Relaxed crystal structures

Ti2ON (I41/amd), relaxed in r2SCAN:
{"group": "I4_1/amd", "origin": 1, "cell": {"a": 4.245, "c": 8.556}, "sites": [["N", "4a", 0, 0, 0], ["O", "4b", 0, 0, 0.5], ["Ti", "8e", 0, 0, 0.2366]]}

Ti2BO (Cmcm), relaxed in r2SCAN:
{"group": "Cmcm", "cell": {"a": 3.102, "b": 17.2, "c": 2.998}, "sites": [["Ti", "4c", 0, 0.0724, 0.25], ["Ti", "4c", 0, 0.3242, 0.25], ["B", "4c", 0, 0.4712, 0.25], ["O", "4c", 0, 0.1963, 0.25]]}

Ti5B2O3 (Cmmm), relaxed in r2SCAN:
{"group": "Cmmm", "cell": {"a": 3.006, "b": 21.281, "c": 3.137}, "sites": [["Ti", "4i", 0, 0.1921, 0], ["Ti", "4j", 0, 0.3933, 0.5], ["Ti", "2a", 0, 0, 0], ["B", "4j", 0, 0.2734, 0.5], ["O", "4i", 0, 0.0954, 0], ["O", "2c", 0.5, 0, 0.5]]}

Ti2ON (P63/mmc), relaxed in r2SCAN:
{"group": "P6_3/mmc", "cell": {"a": 2.987, "c": 10.066}, "sites": [["Ti", "4f", "1/3", "2/3", 0.1099], ["N", "2a", 0, 0, 0], ["O", "2d", "1/3", "2/3", 0.75]]}

Ti2ON (P-62m), relaxed in r2SCAN:
{"group": "P-62m", "cell": {"a": 5.036, "c": 5.669}, "sites": [["Ti", "1a", 0, 0, 0], ["Ti", "1b", 0, 0, 0.5], ["Ti", "4h", "1/3", "2/3", 0.2378], ["N", "3f", 0.3935, 0, 0], ["O", "3g", 0.3912, 0, 0.5]]}
